Relaxed structures: F-43m BeS(110) on Pnma Sr3SiO(010)

6 cells of BeS(110) on 2 of Sr3SiO(010), with [001] along [10-1]; the film is strained by +3.4% and −2.5% in the plane and −0.6% along its normal. The learned potential PET-MAD placed the film on the substrate, for up to three pairs of terminations. DFT then relaxed up to 6 Å on each side of the interface, with the rest of the substrate held and the rest of the film rigid, and the same atoms of each slab alone.

The interface (66 Be, 20 O, 66 S, 20 Si and 60 Sr atoms), relaxed in r2SCAN+rVV10:
232
Lattice="7.1072 7.1204 0 -7.1072 7.1204 0 0 0 57.6" pbc="T T F"
O -3.48 3.911 6.914
O 3.628 3.911 6.914
Sr -1.616 5.002 7.114
Sr -1.616 12.123 7.114
Sr -5.08 5.37 7.166
Sr 2.027 5.37 7.166
Sr -3.637 9.924 8.955
Sr 3.47 9.924 8.955
Sr -0.094 0.596 9.226
Sr -0.094 7.717 9.226
Si 0.224 3.663 9.29
Si -3.275 6.901 9.258
Si 3.832 6.901 9.258
Si 0.224 10.783 9.29
Sr -1.59 5.107 11.383
Sr -5.116 5.496 11.37
Sr 1.991 5.497 11.37
Sr -1.59 12.227 11.383
O 0.019 0.048 11.698
O 0.019 7.168 11.698
O -3.54 10.628 11.765
O 3.568 10.628 11.765
Sr 1.601 1.992 12.047
Sr -1.988 8.699 12.042
Sr 5.12 8.699 12.042
Sr 1.601 9.113 12.047
Si -0.117 3.535 14.242
Sr -3.509 3.958 14.242
Sr 3.598 3.958 14.242
Sr 0.044 6.723 14.242
Si -3.671 7.145 14.242
Si 3.437 7.145 14.242
Si -0.117 10.656 14.242
Sr 0.044 13.843 14.242
Sr 1.6 1.958 16.466
Sr -1.954 8.722 16.466
Sr 5.154 8.722 16.466
Sr 1.6 9.079 16.466
O 0 0 16.756
O -3.554 3.56 16.756
O 3.554 3.56 16.756
O 0 7.12 16.756
Sr -1.6 5.162 17.046
Sr -5.154 5.519 17.046
Sr 1.954 5.519 17.046
Sr -1.6 12.282 17.046
Sr -0.044 0.398 19.27
Si 0.117 3.585 19.27
Si -3.437 7.096 19.27
Si 3.671 7.096 19.27
Sr -0.044 7.518 19.27
Sr -3.598 10.283 19.27
Sr 3.509 10.283 19.27
Si 0.117 10.705 19.27
Sr -1.6 5.162 21.494
Sr -5.154 5.519 21.494
Sr 1.954 5.519 21.494
Sr -1.6 12.282 21.494
O 0 0 21.784
O -3.554 3.56 21.784
O 3.554 3.56 21.784
O 0 7.12 21.784
Sr 1.6 1.958 22.074
Sr -1.954 8.722 22.074
Sr 5.154 8.722 22.074
Sr 1.6 9.079 22.074
Si -0.117 3.535 24.298
Sr -3.509 3.958 24.298
Sr 3.598 3.958 24.298
Sr 0.044 6.723 24.298
Si -3.671 7.145 24.298
Si 3.437 7.145 24.298
Si -0.117 10.656 24.298
Sr 0.044 13.843 24.298
Sr 1.726 1.876 26.536
Sr -1.848 8.848 26.587
Sr 5.23 8.82 26.606
Sr 1.715 8.916 26.551
O -0.003 0.006 26.812
O 3.54 3.582 26.783
O 3.523 10.647 26.798
O -0.009 7.062 26.853
Sr -5.306 5.342 26.993
Sr -1.732 5.199 27.055
Sr 1.881 5.406 27.133
Sr -1.728 12.365 27.081
Si -3.56 7.192 28.809
Si 0.065 10.447 28.83
Si 0.101 3.611 29.101
Si 3.798 7.1 29.172
Sr 0.055 0.436 29.303
Sr -0.194 7.324 29.382
Sr -3.694 10.263 29.633
Sr 3.251 10.292 29.589
Sr -0.829 11.697 31.371
Sr -3.967 6.358 31.637
Sr -1.004 3.3 31.902
O -3.365 4.084 31.938
Sr 3.03 6.138 31.911
O -3.001 11.021 31.984
Be 2.95 10.858 33.169
Be -3.261 10.268 33.26
S 1.72 3.214 33.582
S -0.434 5.718 33.582
S 5.569 6.704 33.592
S -2.787 8.143 33.57
S 3.057 8.823 33.577
S 0.926 11.453 33.607
Be 0.512 13.494 33.661
Be -0.953 7.606 34.054
Be 4.908 8.465 34.199
Be 1.315 5.021 34.266
S -3.374 5.014 35.213
S -2.187 10.938 35.228
Be 1.058 2.293 35.308
S -1.047 2.625 35.316
Be -1.376 4.744 35.334
Be 4.686 5.839 35.337
Be -3.642 7.113 35.261
S -5.726 7.363 35.293
Be -0.084 10.696 35.272
S 2.56 6.149 35.388
Be 2.224 8.228 35.36
S 0.18 8.597 35.379
S 1.956 3.188 37.024
S -0.413 5.582 37.029
S 5.516 6.785 37.035
S -2.786 7.966 37.019
S 3.125 9.163 37.029
Be -3.042 10.059 36.968
Be 2.864 11.277 36.961
S 0.776 11.535 37.023
Be 0.502 13.607 37.013
Be 1.66 5.252 37.09
Be -0.722 7.673 37.064
Be 5.188 8.855 37.071
Be 1.075 2.333 38.732
S -1.004 2.623 38.732
Be -1.294 4.706 38.732
S -3.373 4.996 38.732
Be 4.629 5.893 38.732
S 2.549 6.183 38.732
Be -3.663 7.079 38.732
S -5.742 7.369 38.732
Be 2.26 8.266 38.732
S 0.18 8.556 38.732
Be -0.109 10.64 38.732
S -2.189 10.93 38.732
S 1.957 3.216 40.441
Be 1.668 5.299 40.441
S -0.412 5.589 40.441
S 5.511 6.776 40.441
Be -0.701 7.673 40.441
S -2.781 7.963 40.441
Be 5.221 8.86 40.441
S 3.142 9.15 40.441
Be -3.07 10.046 40.441
Be 2.852 11.233 40.441
S 0.773 11.523 40.441
Be 0.483 13.606 40.441
Be 1.075 2.333 42.15
S -1.004 2.623 42.15
Be -1.294 4.706 42.15
S -3.373 4.996 42.15
Be 4.629 5.893 42.15
S 2.549 6.183 42.15
Be -3.663 7.079 42.15
S -5.742 7.369 42.15
Be 2.26 8.266 42.15
S 0.18 8.556 42.15
Be -0.109 10.64 42.15
S -2.189 10.93 42.15
S 1.957 3.216 43.859
Be 1.668 5.299 43.859
S -0.412 5.589 43.859
S 5.511 6.776 43.859
Be -0.701 7.673 43.859
S -2.781 7.963 43.859
Be 5.221 8.86 43.859
S 3.142 9.15 43.859
Be -3.07 10.046 43.859
Be 2.852 11.233 43.859
S 0.773 11.523 43.859
Be 0.483 13.606 43.859
Be 1.075 2.333 45.568
S -1.004 2.623 45.568
Be -1.294 4.706 45.568
S -3.373 4.996 45.568
Be 4.629 5.893 45.568
S 2.549 6.183 45.568
Be -3.663 7.079 45.568
S -5.742 7.369 45.568
Be 2.26 8.266 45.568
S 0.18 8.556 45.568
Be -0.109 10.64 45.568
S -2.189 10.93 45.568
Be 1.664 5.297 47.248
Be -0.705 7.67 47.248
Be 5.218 8.857 47.248
Be -3.074 10.044 47.248
Be 2.849 11.231 47.248
Be 0.48 13.604 47.248
S 1.952 3.213 47.275
S -0.418 5.586 47.275
S 5.505 6.773 47.275
S -2.787 7.96 47.275
S 3.136 9.146 47.275
S 0.767 11.52 47.275
Be 1.076 2.333 49.017
S -1 2.627 48.967
Be -1.293 4.706 49.017
S -3.37 5 48.967
Be 4.629 5.893 49.017
S 2.553 6.187 48.967
Be -3.662 7.08 49.017
S -5.739 7.374 48.967
Be 2.26 8.266 49.017
S 0.184 8.561 48.967
Be -0.109 10.64 49.017
S -2.185 10.934 48.967
Be 1.422 5.056 50.244
Be -0.947 7.429 50.244
Be 4.976 8.616 50.244
Be -3.316 9.803 50.244
Be 2.607 10.99 50.244
Be 0.238 13.363 50.244
S 1.917 3.181 50.743
S -0.452 5.554 50.743
S 5.471 6.741 50.743
S -2.821 7.927 50.743
S 3.102 9.114 50.743
S 0.733 11.488 50.743

The strained slab of F-43m BeS(110) alone (66 Be and 66 S atoms), relaxed in r2SCAN+rVV10:
132
Lattice="7.1072 7.1204 0 -7.1072 7.1204 0 0 0 30.24" pbc="T T F"
S 1.924 3.128 6.515
S -0.445 5.501 6.516
S 5.478 6.688 6.515
S -2.814 7.875 6.516
S 3.109 9.062 6.515
S 0.739 11.435 6.515
Be 1.437 5.011 6.992
Be -0.932 7.385 6.991
Be 4.991 8.571 6.991
Be -3.301 9.759 6.991
Be 2.621 10.945 6.991
Be 0.253 13.319 6.991
Be 1.075 2.276 8.232
Be -1.294 4.649 8.233
Be 4.629 5.836 8.232
Be -3.663 7.022 8.232
Be 2.26 8.21 8.232
Be -0.109 10.583 8.233
S -1.002 2.569 8.29
S -3.371 4.942 8.291
S 2.551 6.13 8.292
S -5.74 7.316 8.291
S 0.183 8.502 8.291
S -2.186 10.876 8.291
S 1.95 3.152 9.993
Be 1.664 5.238 10.014
S -0.42 5.526 9.993
S 5.503 6.712 9.992
Be -0.705 7.613 10.014
S -2.789 7.899 9.992
Be 5.218 8.799 10.014
S 3.134 9.086 9.993
Be -3.073 9.986 10.014
Be 2.849 11.172 10.014
S 0.765 11.46 9.993
Be 0.48 13.546 10.014
Be 1.075 2.276 11.703
S -1.004 2.566 11.703
Be -1.294 4.649 11.703
S -3.373 4.939 11.703
Be 4.629 5.836 11.703
S 2.549 6.126 11.703
Be -3.663 7.023 11.703
S -5.743 7.313 11.703
Be 2.26 8.209 11.703
S 0.18 8.499 11.703
Be -0.109 10.583 11.703
S -2.189 10.873 11.703
S 1.957 3.159 13.411
Be 1.667 5.242 13.412
S -0.412 5.532 13.411
S 5.511 6.719 13.411
Be -0.702 7.616 13.412
S -2.781 7.906 13.411
Be 5.221 8.803 13.412
S 3.141 9.093 13.411
Be -3.071 9.989 13.412
Be 2.852 11.176 13.412
S 0.772 11.466 13.411
Be 0.483 13.55 13.412
Be 1.075 2.276 15.121
S -1.004 2.566 15.12
Be -1.294 4.649 15.121
S -3.373 4.939 15.12
Be 4.629 5.836 15.121
S 2.549 6.126 15.12
Be -3.663 7.023 15.121
S -5.743 7.313 15.12
Be 2.26 8.209 15.121
S 0.18 8.499 15.12
Be -0.109 10.583 15.121
S -2.189 10.873 15.12
S 1.957 3.159 16.829
Be 1.667 5.242 16.829
S -0.412 5.532 16.829
S 5.511 6.719 16.829
Be -0.702 7.616 16.829
S -2.781 7.906 16.829
Be 5.221 8.803 16.829
S 3.141 9.093 16.829
Be -3.071 9.989 16.829
Be 2.852 11.176 16.829
S 0.772 11.466 16.829
Be 0.483 13.55 16.829
Be 1.075 2.276 18.538
S -1.004 2.566 18.538
Be -1.294 4.649 18.538
S -3.373 4.939 18.538
Be 4.629 5.836 18.538
S 2.549 6.126 18.538
Be -3.663 7.023 18.538
S -5.743 7.313 18.538
Be 2.26 8.209 18.538
S 0.18 8.499 18.538
Be -0.109 10.583 18.538
S -2.189 10.873 18.538
S 1.951 3.156 20.246
Be 1.664 5.24 20.219
S -0.418 5.529 20.246
S 5.505 6.716 20.246
Be -0.705 7.614 20.219
S -2.787 7.903 20.246
Be 5.217 8.8 20.219
S 3.136 9.089 20.246
Be -3.074 9.987 20.219
Be 2.848 11.174 20.219
S 0.767 11.463 20.246
Be 0.479 13.547 20.219
S -1.001 2.57 21.937
S -3.37 4.944 21.937
S 2.553 6.13 21.937
S -5.739 7.317 21.937
S 0.184 8.504 21.937
S -2.185 10.877 21.937
Be 1.076 2.276 21.987
Be -1.294 4.649 21.987
Be 4.629 5.836 21.987
Be -3.663 7.023 21.987
Be 2.26 8.21 21.987
Be -0.109 10.583 21.987
Be 1.422 4.999 23.214
Be -0.947 7.373 23.214
Be 4.976 8.559 23.214
Be -3.316 9.746 23.214
Be 2.607 10.933 23.214
Be 0.238 13.306 23.214
S 1.917 3.124 23.714
S -0.452 5.497 23.714
S 5.471 6.684 23.714
S -2.821 7.871 23.714
S 3.102 9.057 23.714
S 0.732 11.431 23.714
